Relaxed structures from a DFT study of vanadium on Pt's site in free-standing monolayer 1T-PtSe2

They can include metastable forms and reference structures, such as a clean host or a free molecule. Learned potentials proposed many of the starting structures, and made any amorphous part.

A slab (Pt24Se50V, charge -1, net moment 2 μB), relaxed in r2SCAN+rVV10:
75
Lattice="18.4222 0 0 -9.2111 15.9541 0 0 0 19" pbc="T T F"
Se 16.553 1.135 8.076
Se 9.183 13.761 8.128
Se 1.831 1.074 8.156
Se 5.516 1.06 8.179
Se 9.222 1.06 8.181
Se 12.936 1.055 8.182
Se 3.68 4.248 8.176
Se 7.367 4.244 8.184
Se 11.052 4.248 8.178
Se 0 4.265 8.178
Se 14.725 4.274 8.159
Se 1.841 7.447 8.177
Se 5.527 7.434 8.174
Se 9.206 7.434 8.178
Se 12.884 7.448 8.172
Se -1.848 7.452 8.174
Se -3.696 10.641 8.173
Se -0.001 10.642 8.17
Se 3.688 10.638 8.181
Se 7.363 10.623 8.177
Se 11.045 10.631 8.174
Se -5.548 13.832 8.18
Se -1.847 13.833 8.171
Se 1.856 13.831 8.174
Se 5.547 13.822 8.188
Pt 3.656 0 9.5
Pt 7.363 0 9.499
Pt 11.08 0 9.5
Pt 14.79 0 9.5
V 18.31 0 9.5
Pt -1.846 3.209 9.483
Pt 1.823 3.185 9.503
Pt 5.515 3.183 9.505
Pt 9.213 3.184 9.507
Pt 12.906 3.189 9.495
Pt -3.688 6.39 9.497
Pt -0.004 6.387 9.501
Pt 3.677 6.376 9.5
Pt 7.365 6.372 9.505
Pt 11.051 6.377 9.501
Pt -1.847 9.582 9.495
Pt 1.84 9.577 9.498
Pt 5.523 9.564 9.503
Pt 9.207 9.567 9.499
Pt 12.888 9.578 9.499
Pt 7.365 12.745 9.518
Pt -3.696 12.771 9.494
Pt 0.002 12.77 9.492
Pt 3.695 12.765 9.505
Pt 11.034 12.769 9.497
Se 3.664 2.122 10.819
Se 7.364 2.121 10.828
Se 11.067 2.123 10.826
Se 14.758 2.132 10.812
Se -1.848 5.331 10.824
Se 1.834 5.323 10.826
Se 5.516 5.313 10.826
Se 9.21 5.312 10.829
Se 12.899 5.316 10.819
Se -3.684 8.52 10.826
Se -0.005 8.521 10.822
Se 3.673 8.506 10.828
Se 7.363 8.501 10.825
Se 11.052 8.507 10.822
Se -5.531 11.706 10.823
Se -1.844 11.71 10.815
Se 1.84 11.706 10.821
Se 5.514 11.68 10.841
Se 9.211 11.689 10.823
Se -7.379 14.88 10.843
Se -3.695 14.894 10.819
Se 0.011 14.894 10.818
Se 3.724 14.899 10.818
Se -0.028 2.193 10.872
Se 7.341 14.82 10.924

A slab (Pt24Se50V, charge -1, net moment 4 μB), relaxed in r2SCAN+rVV10:
75
Lattice="18.4222 0 0 -9.2111 15.9541 0 0 0 19" pbc="T T F"
Se 1.885 1.125 8.121
Se 16.527 1.105 8.084
Se 9.188 13.764 8.133
Se 5.506 1.064 8.189
Se 9.211 1.063 8.18
Se 12.908 1.059 8.169
Se 7.377 4.246 8.185
Se 11.061 4.246 8.186
Se 0.016 4.266 8.156
Se 3.704 4.267 8.167
Se 14.739 4.256 8.161
Se -1.847 7.449 8.166
Se 5.539 7.438 8.172
Se 9.219 7.437 8.186
Se 12.891 7.443 8.177
Se 1.847 7.45 8.171
Se -3.702 10.648 8.175
Se -0.006 10.643 8.165
Se 3.688 10.634 8.173
Se 7.37 10.613 8.175
Se 11.041 10.644 8.191
Se -5.566 13.842 8.194
Se -1.862 13.836 8.175
Se 1.845 13.83 8.169
Se 5.54 13.81 8.165
V 0.002 0.002 9.494
Pt 3.636 0.011 9.522
Pt 7.356 0.002 9.504
Pt -1.815 3.175 9.468
Pt 1.85 3.212 9.491
Pt 5.521 3.19 9.506
Pt 9.219 3.184 9.511
Pt 12.919 3.178 9.497
Pt -3.677 6.377 9.495
Pt 0.002 6.385 9.489
Pt 3.686 6.388 9.498
Pt 7.373 6.375 9.506
Pt 11.061 6.374 9.51
Pt -1.85 9.58 9.489
Pt 1.838 9.578 9.492
Pt 5.524 9.565 9.5
Pt 9.209 9.569 9.511
Pt 12.888 9.576 9.504
Pt 7.362 12.742 9.506
Pt -3.708 12.775 9.503
Pt -0.007 12.77 9.489
Pt 3.69 12.763 9.493
Pt 11.025 12.78 9.531
Pt 5.576 15.942 9.477
Pt 1.856 15.951 9.497
Se 3.67 2.143 10.834
Se 7.367 2.124 10.831
Se 11.073 2.118 10.825
Se 14.778 2.111 10.806
Se -1.831 5.31 10.809
Se 1.841 5.341 10.825
Se 5.522 5.32 10.826
Se 9.217 5.311 10.834
Se 12.913 5.306 10.824
Se -3.68 8.51 10.821
Se -0.008 8.518 10.814
Se 3.672 8.515 10.826
Se 7.363 8.503 10.828
Se 11.058 8.504 10.832
Se -5.527 11.696 10.838
Se -1.85 11.707 10.814
Se 1.834 11.707 10.814
Se 5.507 11.684 10.832
Se 9.195 11.69 10.843
Se -3.695 14.894 10.833
Se 0.001 14.89 10.82
Se 3.707 14.889 10.812
Se 0.022 2.193 10.866
Se -7.315 14.849 10.916
Se 7.328 14.828 10.876

A slab (Pt24Se50V, charge -2, net moment 3 μB), relaxed in r2SCAN+rVV10:
75
Lattice="18.4222 0 0 -9.2111 15.9541 0 0 0 19" pbc="T T F"
Se 1.895 1.094 8.134
Se 16.529 1.094 8.133
Se 9.211 13.768 8.136
Se 5.538 1.072 8.17
Se 9.212 1.075 8.169
Se 12.887 1.072 8.17
Se 0.001 4.248 8.177
Se 3.697 4.257 8.171
Se 7.374 4.257 8.182
Se 11.049 4.257 8.182
Se 14.726 4.258 8.17
Se -1.847 7.438 8.163
Se 1.848 7.439 8.164
Se 5.538 7.439 8.17
Se 9.212 7.44 8.183
Se 12.885 7.439 8.17
Se -3.693 10.634 8.163
Se 0.001 10.636 8.155
Se 3.693 10.634 8.164
Se 7.372 10.623 8.171
Se 11.05 10.624 8.171
Se -5.532 13.83 8.177
Se -1.845 13.834 8.164
Se 1.846 13.835 8.164
Se 5.533 13.83 8.176
V 0 0.004 9.505
Pt 3.685 0 9.499
Pt 7.37 -0.001 9.495
Pt 11.054 0 9.496
Pt 14.739 0 9.498
Pt -1.842 3.191 9.498
Pt 1.843 3.191 9.499
Pt 5.523 3.188 9.503
Pt 9.212 3.19 9.508
Pt 12.9 3.188 9.502
Pt -3.684 6.382 9.495
Pt 0 6.378 9.489
Pt 3.685 6.381 9.495
Pt 7.369 6.381 9.508
Pt 11.054 6.381 9.508
Pt -5.526 9.572 9.495
Pt -1.842 9.572 9.482
Pt 1.843 9.572 9.482
Pt 5.527 9.572 9.496
Pt 9.212 9.577 9.504
Pt -7.369 12.764 9.499
Pt -3.687 12.765 9.489
Pt 0 12.763 9.482
Pt 3.689 12.765 9.49
Pt 7.369 12.764 9.499
Se 3.68 2.124 10.82
Se 7.368 2.119 10.827
Se 11.056 2.119 10.827
Se 14.743 2.124 10.818
Se -1.839 5.334 10.823
Se 1.84 5.334 10.824
Se 5.519 5.32 10.827
Se 9.212 5.317 10.835
Se 12.904 5.319 10.827
Se -3.673 8.515 10.82
Se 0 8.515 10.809
Se 3.674 8.515 10.82
Se 7.363 8.514 10.828
Se 11.06 8.514 10.827
Se -5.511 11.694 10.824
Se -1.836 11.696 10.809
Se 1.838 11.696 10.809
Se 5.513 11.694 10.824
Se 9.211 11.706 10.82
Se -3.671 14.88 10.824
Se 0.001 14.878 10.821
Se 3.673 14.88 10.823
Se 0 2.193 10.867
Se -7.313 14.859 10.867
Se 7.314 14.859 10.867

A slab (Pt24Se50V, charge -2, net moment 1 μB), relaxed in r2SCAN+rVV10:
75
Lattice="18.4222 0 0 -9.2111 15.9541 0 0 0 19" pbc="T T F"
Se 1.869 1.053 8.132
Se 16.521 1.089 8.127
Se 9.247 13.79 8.107
Se 5.526 1.071 8.172
Se 9.212 1.065 8.169
Se 12.887 1.071 8.18
Se -0.016 4.242 8.173
Se 3.676 4.245 8.18
Se 7.355 4.263 8.186
Se 11.044 4.258 8.179
Se 14.727 4.256 8.181
Se -1.846 7.442 8.179
Se 1.838 7.444 8.163
Se 5.533 7.447 8.183
Se 12.898 7.44 8.173
Se 9.199 7.455 8.186
Se -3.688 10.634 8.161
Se 0.001 10.638 8.174
Se 3.684 10.645 8.163
Se 11.053 10.627 8.17
Se 7.377 10.659 8.183
Se -5.532 13.831 8.172
Se -1.844 13.834 8.158
Se 1.843 13.833 8.181
Se 5.525 13.853 8.174
Pt 11.05 0.005 9.505
Pt 14.734 0.008 9.509
Pt 1.829 3.169 9.499
Pt 5.513 3.19 9.506
Pt 9.212 3.187 9.504
Pt 12.889 3.195 9.508
Pt 16.576 3.183 9.503
Pt 0.005 6.369 9.494
Pt 3.681 6.374 9.5
Pt 7.365 6.386 9.513
Pt 11.059 6.381 9.505
Pt 14.736 6.38 9.506
Pt -5.52 9.572 9.497
Pt -1.846 9.571 9.496
Pt 1.847 9.572 9.489
Pt 5.536 9.586 9.501
Pt 9.207 9.587 9.506
Pt -7.361 12.764 9.492
Pt -3.676 12.759 9.492
Pt -0.003 12.768 9.496
Pt 3.699 12.768 9.496
Pt 7.387 12.793 9.501
Pt -5.532 15.947 9.497
V 9.194 15.924 9.5
Pt -1.843 15.951 9.495
Se 3.681 2.108 10.825
Se 7.368 2.122 10.822
Se 11.053 2.125 10.838
Se 14.744 2.125 10.829
Se -1.835 5.321 10.828
Se 1.839 5.306 10.818
Se 5.527 5.314 10.838
Se 9.213 5.319 10.827
Se 12.9 5.321 10.84
Se -3.684 8.51 10.832
Se 0.016 8.5 10.816
Se 3.683 8.514 10.817
Se 7.377 8.512 10.84
Se 11.059 8.511 10.821
Se -5.515 11.696 10.82
Se -1.834 11.693 10.821
Se 1.857 11.693 10.816
Se 5.542 11.717 10.818
Se 9.233 11.711 10.827
Se -3.678 14.882 10.818
Se -0.006 14.89 10.828
Se 3.677 14.885 10.831
Se -0.021 2.148 10.867
Se -7.316 14.852 10.875
Se 7.319 14.901 10.893

A slab (Pt24Se50V, charge -2, net moment 1 μB), relaxed in HSE06:
75
Lattice="18.4601 0 0 -9.23 15.9869 0 0 0 19" pbc="T T F"
Se 1.893 1.101 8.134
Se 16.572 1.092 8.133
Se 9.224 13.796 8.135
Se 5.532 1.072 8.198
Se 9.229 1.062 8.193
Se 12.929 1.069 8.195
Se 0.003 4.254 8.198
Se 3.698 4.26 8.195
Se 7.387 4.262 8.215
Se 11.078 4.261 8.215
Se 14.769 4.258 8.198
Se -1.838 7.459 8.182
Se 1.844 7.46 8.186
Se 5.536 7.461 8.193
Se 9.231 7.46 8.215
Se 12.924 7.462 8.202
Se -3.691 10.668 8.183
Se 0.005 10.663 8.192
Se 3.682 10.668 8.183
Se 7.389 10.656 8.196
Se 11.07 10.661 8.202
Se 1.851 13.841 8.181
Se -5.553 13.864 8.202
Se -1.851 13.854 8.186
Se 5.549 13.857 8.199
Pt 3.683 0.004 9.502
Pt 7.381 0.002 9.499
Pt 11.08 0.002 9.497
V 18.457 0 9.501
Pt -1.837 3.192 9.497
Pt 1.846 3.196 9.499
Pt 5.535 3.196 9.506
Pt 9.233 3.184 9.51
Pt 12.93 3.191 9.505
Pt -3.686 6.394 9.5
Pt 0 6.391 9.492
Pt 3.693 6.394 9.498
Pt 7.376 6.401 9.509
Pt 11.085 6.398 9.51
Pt -5.537 9.597 9.502
Pt -1.859 9.586 9.488
Pt 1.854 9.589 9.49
Pt 5.54 9.592 9.499
Pt 9.229 9.597 9.507
Pt -3.7 12.793 9.493
Pt 0 12.8 9.489
Pt 3.697 12.792 9.494
Pt 7.385 12.791 9.5
Pt 11.069 12.796 9.504
Pt 5.547 15.983 9.496
Se 3.682 2.129 10.799
Se 7.38 2.134 10.814
Se 11.084 2.143 10.817
Se 14.783 2.123 10.798
Se -1.837 5.326 10.801
Se 1.842 5.333 10.801
Se 5.538 5.326 10.813
Se 9.235 5.331 10.807
Se 12.92 5.321 10.813
Se -3.696 8.523 10.808
Se -0.003 8.528 10.783
Se 3.692 8.525 10.801
Se 7.398 8.523 10.818
Se 11.068 8.524 10.815
Se -5.537 11.731 10.805
Se -1.848 11.724 10.783
Se 1.845 11.725 10.785
Se 5.533 11.726 10.803
Se 9.227 11.733 10.802
Se -3.697 14.918 10.801
Se -0.001 14.923 10.798
Se 3.698 14.918 10.798
Se 0.009 2.191 10.866
Se -7.341 14.898 10.865
Se 7.336 14.885 10.867

A slab (Pt24Se50V, charge +1), relaxed in HSE06:
75
Lattice="18.4601 0 0 -9.23 15.9869 0 0 0 19" pbc="T T F"
Se 16.573 1.086 7.983
Se 7.377 4.251 8.242
Se 11.095 4.252 8.238
Se 5.53 7.467 8.243
Se 9.238 7.473 8.242
Se 1.713 1.038 8.294
Se 9.243 1.045 8.262
Se 12.984 1.036 8.252
Se 5.503 1.052 8.265
Se 0.017 4.247 8.253
Se 3.65 4.229 8.27
Se 14.824 4.224 8.251
Se -1.838 7.455 8.26
Se 1.828 7.459 8.264
Se 12.947 7.459 8.262
Se -3.7 10.668 8.261
Se -0.007 10.662 8.268
Se 3.685 10.676 8.265
Se 7.394 10.715 8.27
Se 11.073 10.693 8.263
Se 5.56 13.85 8.254
Se -5.581 13.881 8.262
Se -1.859 13.857 8.262
Se 1.855 13.851 8.261
Se 9.191 13.982 8.29
Pt 14.851 0.001 9.546
Pt -1.805 3.124 9.544
Pt 9.235 3.192 9.543
Pt 12.944 3.185 9.538
Pt 3.687 6.385 9.547
Pt 7.386 6.395 9.536
Pt 11.083 6.393 9.542
Pt 5.546 9.604 9.547
Pt 3.612 0.015 9.563
Pt 7.368 0.002 9.559
Pt 11.108 -0.001 9.556
V 18.058 0.22 9.584
Pt 1.831 3.182 9.594
Pt 5.527 3.192 9.553
Pt -3.674 6.367 9.556
Pt 0 6.382 9.568
Pt -5.547 9.605 9.559
Pt -1.854 9.594 9.561
Pt 1.844 9.594 9.563
Pt 9.23 9.605 9.552
Pt -3.72 12.806 9.555
Pt -0.006 12.796 9.562
Pt 3.703 12.797 9.57
Pt 7.391 12.813 9.594
Pt 11.024 12.849 9.561
Se 7.381 2.142 10.847
Se 11.095 2.141 10.843
Se -1.831 5.248 10.844
Se 5.542 5.331 10.844
Se 9.231 5.329 10.834
Se 12.923 5.308 10.842
Se 3.707 8.519 10.841
Se 7.385 8.523 10.844
Se 11.066 8.524 10.846
Se -5.578 11.75 10.849
Se -3.735 14.943 10.849
Se 3.768 14.949 10.846
Se -7.542 15.01 10.819
Se 3.683 2.132 10.878
Se 14.786 2.122 10.864
Se 1.854 5.326 10.877
Se -3.7 8.507 10.851
Se -0.004 8.518 10.864
Se -1.865 11.735 10.855
Se 1.851 11.732 10.865
Se 5.546 11.721 10.877
Se 9.226 11.732 10.878
Se 0.012 14.938 10.852
Se 0.011 2.123 11.005
Se 7.39 14.917 11.017

A slab (Pt24Se50V, net moment 1 μB), relaxed in HSE06:
75
Lattice="18.4601 0 0 -9.23 15.9869 0 0 0 19" pbc="T T F"
Se 1.86 1.097 8.002
Se 9.21 13.829 8.002
Se 5.462 1.045 8.129
Se 9.211 1.061 8.111
Se 12.95 1.057 8.121
Se 14.79 4.244 8.122
Se -0.005 4.257 8.101
Se 3.69 4.275 8.084
Se 7.38 4.257 8.099
Se 11.087 4.257 8.116
Se -1.851 7.467 8.108
Se 1.84 7.465 8.103
Se 5.531 7.465 8.099
Se 9.233 7.468 8.099
Se 12.917 7.48 8.111
Se -3.709 10.684 8.12
Se -0.013 10.665 8.111
Se 3.685 10.661 8.103
Se 7.373 10.654 8.084
Se 11.056 10.734 8.129
Se -5.572 13.875 8.133
Se -1.877 13.857 8.119
Se 1.838 13.857 8.107
Se 5.541 13.863 8.101
Se 16.737 0.996 8.184
Pt 3.626 0.009 9.446
Pt 7.349 0.006 9.412
Pt 11.08 0.002 9.406
Pt -1.81 3.159 9.423
Pt 1.842 3.192 9.38
Pt 5.524 3.199 9.398
Pt 9.229 3.196 9.408
Pt 12.939 3.188 9.421
Pt -0.006 6.392 9.403
Pt 3.684 6.397 9.402
Pt 7.381 6.397 9.396
Pt 11.077 6.397 9.408
Pt 14.768 6.391 9.406
Pt -1.86 9.6 9.41
Pt 1.836 9.598 9.406
Pt 5.533 9.598 9.401
Pt 9.221 9.604 9.399
Pt 12.899 9.62 9.413
Pt -3.72 12.806 9.432
Pt -0.014 12.798 9.41
Pt 3.692 12.796 9.402
Pt 7.387 12.795 9.38
Pt 11.035 12.843 9.446
Pt 5.59 15.975 9.422
V -8.914 15.805 9.484
Se 0.043 2.096 10.716
Se 7.371 2.139 10.708
Se 11.078 2.13 10.71
Se 14.796 2.116 10.718
Se 3.672 2.155 10.715
Se -1.847 5.323 10.706
Se 1.839 5.314 10.697
Se 5.536 5.327 10.693
Se 9.228 5.33 10.703
Se 12.924 5.328 10.711
Se -3.715 8.534 10.702
Se -0.012 8.528 10.705
Se 3.685 8.531 10.707
Se 7.385 8.529 10.693
Se 11.063 8.534 10.709
Se -5.58 11.75 10.731
Se -1.863 11.734 10.718
Se 1.839 11.734 10.705
Se 5.547 11.737 10.696
Se 9.199 11.73 10.715
Se -3.735 14.945 10.731
Se -0.017 14.937 10.701
Se 3.697 14.926 10.706
Se 7.437 14.901 10.715
Se -7.311 14.88 10.998

A slab (Pt24Se50V, net moment 1 μB), relaxed in HSE06:
75
Lattice="18.4601 0 0 -9.23 15.9869 0 0 0 19" pbc="T T F"
Se 16.587 1.09 8.004
Se 9.239 13.819 8.002
Se 5.495 1.05 8.119
Se 12.986 1.038 8.127
Se 9.235 1.054 8.107
Se -0.009 4.248 8.101
Se 3.657 4.235 8.119
Se 7.359 4.249 8.114
Se 11.067 4.249 8.097
Se 14.756 4.266 8.082
Se -1.854 7.456 8.098
Se 1.837 7.457 8.102
Se 5.53 7.471 8.107
Se 9.213 7.459 8.097
Se 12.915 7.456 8.095
Se 11.073 10.645 8.081
Se -3.7 10.653 8.097
Se -0.001 10.657 8.102
Se 3.697 10.676 8.113
Se 7.392 10.727 8.127
Se -1.853 13.849 8.101
Se -5.555 13.855 8.099
Se 1.865 13.85 8.112
Se 5.561 13.869 8.131
Se 1.706 0.985 8.188
Pt 14.821 0.002 9.447
Pt 1.796 3.152 9.423
Pt 5.507 3.179 9.419
Pt 9.217 3.188 9.406
Pt 12.922 3.191 9.397
Pt 16.603 3.185 9.38
Pt -0.008 6.385 9.399
Pt 3.678 6.383 9.402
Pt 7.369 6.389 9.406
Pt 11.065 6.388 9.393
Pt 14.762 6.389 9.398
Pt -1.85 9.59 9.399
Pt 1.847 9.592 9.402
Pt 5.547 9.612 9.408
Pt 9.225 9.595 9.396
Pt 12.914 9.589 9.397
Pt -3.704 12.787 9.398
Pt 0.001 12.79 9.402
Pt 3.707 12.798 9.425
Pt 7.413 12.835 9.446
Pt 11.061 12.785 9.379
Pt -5.602 15.967 9.422
Pt -1.863 15.981 9.401
Pt 1.867 15.985 9.408
V 8.903 15.795 9.486
Se -0.059 2.092 10.719
Se 3.651 2.107 10.717
Se 7.368 2.12 10.708
Se 11.075 2.13 10.706
Se 14.774 2.148 10.715
Se -1.854 5.309 10.694
Se 1.833 5.316 10.703
Se 5.521 5.32 10.708
Se 9.218 5.322 10.701
Se 12.91 5.32 10.691
Se -3.697 8.523 10.702
Se -0.001 8.522 10.699
Se 3.7 8.527 10.696
Se 7.382 8.526 10.706
Se 11.062 8.521 10.69
Se -5.559 11.727 10.693
Se -1.85 11.725 10.698
Se 1.85 11.726 10.71
Se 5.566 11.741 10.726
Se 9.248 11.72 10.714
Se -7.446 14.888 10.72
Se -3.71 14.916 10.701
Se 0.004 14.927 10.695
Se 3.72 14.936 10.726
Se 7.296 14.87 10.998

A slab (Pt24Se50V, charge -1, net moment 2 μB), relaxed in HSE06:
75
Lattice="18.4601 0 0 -9.23 15.9869 0 0 0 19" pbc="T T F"
Se 1.891 1.102 8.143
Se 16.553 1.101 8.143
Se 9.222 13.799 8.143
Se 5.532 1.073 8.197
Se 9.221 1.076 8.199
Se 12.911 1.073 8.196
Se -0.009 4.264 8.206
Se 3.686 4.269 8.197
Se 7.377 4.27 8.204
Se 11.065 4.27 8.203
Se 14.756 4.269 8.196
Se -1.857 7.462 8.199
Se 1.839 7.462 8.199
Se 5.533 7.463 8.199
Se 9.221 7.463 8.204
Se 12.909 7.463 8.199
Se -3.704 10.663 8.2
Se -0.009 10.663 8.194
Se 3.687 10.663 8.199
Se 7.376 10.661 8.197
Se 11.067 10.66 8.196
Se -5.55 13.862 8.207
Se -1.857 13.863 8.2
Se 1.839 13.864 8.199
Se 5.533 13.863 8.206
Pt 3.68 0.005 9.501
Pt 7.373 0.005 9.503
Pt 11.07 0.005 9.502
Pt 14.763 0.005 9.5
V 18.452 0.004 9.499
Pt 1.835 3.199 9.501
Pt 5.527 3.201 9.501
Pt 9.221 3.202 9.507
Pt 12.916 3.201 9.501
Pt 16.607 3.199 9.5
Pt -0.009 6.397 9.502
Pt 3.682 6.397 9.502
Pt 7.375 6.4 9.507
Pt 11.067 6.4 9.507
Pt 14.761 6.397 9.502
Pt -1.855 9.597 9.498
Pt 1.838 9.597 9.498
Pt 5.531 9.6 9.502
Pt 9.221 9.6 9.501
Pt 12.912 9.6 9.502
Pt -3.703 12.796 9.503
Pt -0.009 12.795 9.498
Pt 3.686 12.796 9.502
Pt 7.377 12.798 9.501
Pt 11.065 12.797 9.501
Se 3.679 2.134 10.796
Se 7.373 2.134 10.805
Se 11.07 2.134 10.805
Se 14.764 2.134 10.795
Se -1.854 5.336 10.806
Se 1.836 5.336 10.807
Se 5.525 5.334 10.805
Se 9.221 5.334 10.811
Se 12.917 5.334 10.805
Se -3.697 8.534 10.806
Se -0.008 8.534 10.801
Se 3.679 8.534 10.805
Se 7.374 8.535 10.805
Se 11.069 8.535 10.805
Se -5.545 11.728 10.807
Se -1.852 11.727 10.802
Se 1.836 11.728 10.801
Se 5.527 11.729 10.807
Se 9.221 11.734 10.795
Se -3.699 14.925 10.808
Se -0.009 14.921 10.806
Se 3.682 14.924 10.807
Se -0.009 2.196 10.857
Se -7.34 14.895 10.857
Se 7.324 14.897 10.857

A slab (Pt24Se50V, charge -1, net moment 2 μB), relaxed in HSE06:
75
Lattice="18.4601 0 0 -9.23 15.9869 0 0 0 19" pbc="T T F"
Se 1.895 1.097 8.143
Se 16.557 1.096 8.142
Se 9.225 13.794 8.143
Se 5.535 1.068 8.195
Se 9.226 1.07 8.197
Se 12.916 1.067 8.194
Se -0.004 4.259 8.206
Se 3.69 4.264 8.196
Se 7.381 4.264 8.202
Se 11.069 4.264 8.2
Se 14.761 4.263 8.193
Se -1.851 7.457 8.196
Se 1.844 7.457 8.199
Se 5.537 7.458 8.198
Se 9.225 7.458 8.2
Se 12.914 7.458 8.195
Se -3.7 10.658 8.196
Se -0.004 10.658 8.192
Se 3.691 10.658 8.199
Se 7.38 10.656 8.195
Se 11.07 10.656 8.193
Se -5.546 13.858 8.205
Se -1.852 13.858 8.197
Se 1.844 13.858 8.198
Se 5.537 13.857 8.206
Pt 3.684 0 9.5
Pt 7.377 0 9.5
Pt 11.074 0 9.5
Pt 14.767 0 9.5
V 18.455 0 9.5
Pt 1.84 3.194 9.501
Pt 5.531 3.196 9.5
Pt 9.226 3.197 9.504
Pt 12.92 3.196 9.498
Pt 16.611 3.194 9.499
Pt -0.004 6.392 9.501
Pt 3.686 6.392 9.502
Pt 7.379 6.395 9.505
Pt 11.072 6.395 9.502
Pt 14.765 6.392 9.498
Pt -1.851 9.592 9.495
Pt 1.842 9.592 9.497
Pt 5.535 9.595 9.501
Pt 9.226 9.595 9.499
Pt 12.916 9.594 9.498
Pt -3.699 12.791 9.5
Pt -0.004 12.79 9.497
Pt 3.69 12.791 9.502
Pt 7.381 12.792 9.501
Pt 11.07 12.792 9.499
Se 3.684 2.129 10.795
Se 7.378 2.128 10.803
Se 11.074 2.129 10.802
Se 14.767 2.13 10.794
Se -1.85 5.331 10.804
Se 1.84 5.331 10.806
Se 5.53 5.328 10.804
Se 9.226 5.329 10.808
Se 12.921 5.328 10.801
Se -3.693 8.528 10.802
Se -0.005 8.529 10.799
Se 3.684 8.529 10.805
Se 7.379 8.53 10.803
Se 11.074 8.529 10.801
Se -5.54 11.723 10.804
Se -1.849 11.722 10.799
Se 1.839 11.722 10.8
Se 5.531 11.723 10.807
Se 9.226 11.728 10.794
Se -3.695 14.919 10.805
Se -0.004 14.916 10.804
Se 3.686 14.92 10.806
Se -0.005 2.193 10.857
Se -7.336 14.89 10.857
Se 7.327 14.891 10.858

A slab (Pt24Se50V, charge +1), relaxed in r2SCAN+rVV10:
75
Lattice="18.4222 0 0 -9.2111 15.9541 0 0 0 19" pbc="T T F"
Se 16.514 1.048 7.933
Se 9.211 13.896 8.144
Se 1.691 1.018 8.225
Se 5.479 1.043 8.191
Se 9.21 1.041 8.185
Se 12.942 1.025 8.181
Se 0.009 4.22 8.164
Se 3.649 4.228 8.194
Se 7.352 4.241 8.181
Se 11.057 4.236 8.169
Se 14.766 4.215 8.164
Se -1.839 7.426 8.177
Se 1.829 7.436 8.187
Se 12.914 7.43 8.186
Se 5.522 7.459 8.181
Se 9.21 7.452 8.176
Se -3.688 10.626 8.178
Se -0.005 10.628 8.187
Se 11.057 10.635 8.165
Se 3.681 10.651 8.19
Se 7.384 10.712 8.204
Se -5.554 13.833 8.164
Se -1.856 13.817 8.18
Se 1.848 13.813 8.186
Se 5.539 13.822 8.175
Pt 16.603 3.113 9.469
Pt 1.812 3.154 9.528
Pt 5.504 3.175 9.508
Pt 9.203 3.179 9.497
Pt 12.904 3.169 9.486
Pt 14.752 6.341 9.499
Pt -0.001 6.354 9.504
Pt 3.68 6.37 9.499
Pt 7.365 6.378 9.497
Pt 11.054 6.371 9.494
Pt -1.847 9.559 9.503
Pt 1.843 9.566 9.507
Pt 5.541 9.596 9.502
Pt 9.21 9.584 9.497
Pt 12.891 9.567 9.501
Pt -3.708 12.762 9.493
Pt -0.008 12.758 9.504
Pt 3.693 12.768 9.516
Pt 7.391 12.824 9.533
Pt 11.022 12.785 9.472
Pt -5.62 15.946 9.5
Pt -1.87 15.946 9.501
Pt 1.859 15.946 9.501
Pt 5.595 15.946 9.501
V 8.756 15.95 9.501
Se 3.658 2.105 10.836
Se 7.355 2.121 10.821
Se 11.059 2.124 10.816
Se 14.751 2.116 10.827
Se -1.827 5.226 10.796
Se 1.847 5.303 10.835
Se 5.523 5.311 10.822
Se 9.206 5.31 10.813
Se 12.892 5.287 10.811
Se -3.689 8.479 10.819
Se -0.001 8.486 10.824
Se 3.703 8.508 10.814
Se 7.373 8.511 10.823
Se 11.04 8.501 10.813
Se -5.564 11.71 10.805
Se -1.86 11.696 10.819
Se 1.846 11.701 10.833
Se 5.555 11.721 10.838
Se 9.22 11.717 10.837
Se -7.522 14.921 10.775
Se -3.733 14.894 10.81
Se -0.001 14.896 10.817
Se 3.732 14.912 10.821
Se 0.002 2.045 10.86
Se 7.305 14.892 11.067

A slab (Pt24Se50V, charge +1), relaxed in rev-vdW-DF2:
75
Lattice="18.5935 0 0 -9.2967 16.1024 0 0 0 19" pbc="T T F"
Se 9.34 13.904 7.918
Se 1.779 1.031 8.141
Se 5.489 1.046 8.204
Se 16.855 0.95 8.228
Se 9.276 1.06 8.183
Se 13.051 1.053 8.197
Se -0.002 4.262 8.163
Se 3.706 4.296 8.164
Se 7.421 4.288 8.177
Se 11.168 4.283 8.184
Se 14.91 4.257 8.194
Se -1.852 7.504 8.18
Se 1.861 7.515 8.178
Se 5.574 7.539 8.189
Se 9.302 7.526 8.17
Se 13.027 7.522 8.187
Se -3.719 10.745 8.186
Se 0.002 10.733 8.188
Se 3.727 10.749 8.178
Se 7.451 10.783 8.164
Se 11.157 10.796 8.18
Se -1.881 13.943 8.19
Se 1.868 13.947 8.188
Se -5.591 13.968 8.172
Se 5.6 13.983 8.165
Pt 7.395 -0.001 9.502
Pt 11.16 0.001 9.501
Pt -1.809 3.133 9.502
Pt 1.845 3.175 9.47
Pt 5.556 3.211 9.497
Pt 9.291 3.216 9.499
Pt 13.033 3.205 9.512
Pt -3.705 6.417 9.502
Pt 0.004 6.418 9.492
Pt 3.716 6.438 9.502
Pt 7.437 6.445 9.496
Pt 11.162 6.438 9.5
Pt -5.589 9.68 9.502
Pt -1.86 9.655 9.504
Pt 1.866 9.664 9.504
Pt 5.6 9.698 9.501
Pt 9.303 9.68 9.487
Pt -7.477 12.95 9.501
Pt -3.738 12.886 9.517
Pt -0.003 12.885 9.508
Pt 3.738 12.896 9.506
Pt 7.494 12.948 9.469
V 9.532 15.686 9.501
Pt -5.662 16.086 9.534
Pt 5.623 16.093 9.533
Se 0.045 1.979 10.775
Se 3.684 2.141 10.839
Se 7.421 2.147 10.825
Se 11.154 2.146 10.825
Se 14.902 2.132 10.841
Se -1.845 5.317 10.811
Se 1.86 5.325 10.806
Se 5.581 5.356 10.816
Se 9.297 5.365 10.816
Se 13.02 5.356 10.825
Se -3.731 8.582 10.818
Se 0.004 8.571 10.82
Se 3.741 8.599 10.821
Se 7.459 8.6 10.814
Se 11.146 8.593 10.819
Se -5.632 11.839 10.823
Se -1.872 11.81 10.834
Se 1.873 11.819 10.826
Se 9.293 11.826 10.832
Se 5.647 11.872 10.799
Se -3.767 15.04 10.84
Se -0.019 15.045 10.815
Se 3.722 15.04 10.84
Se 7.512 15.077 10.864
Se -7.416 14.967 11.082
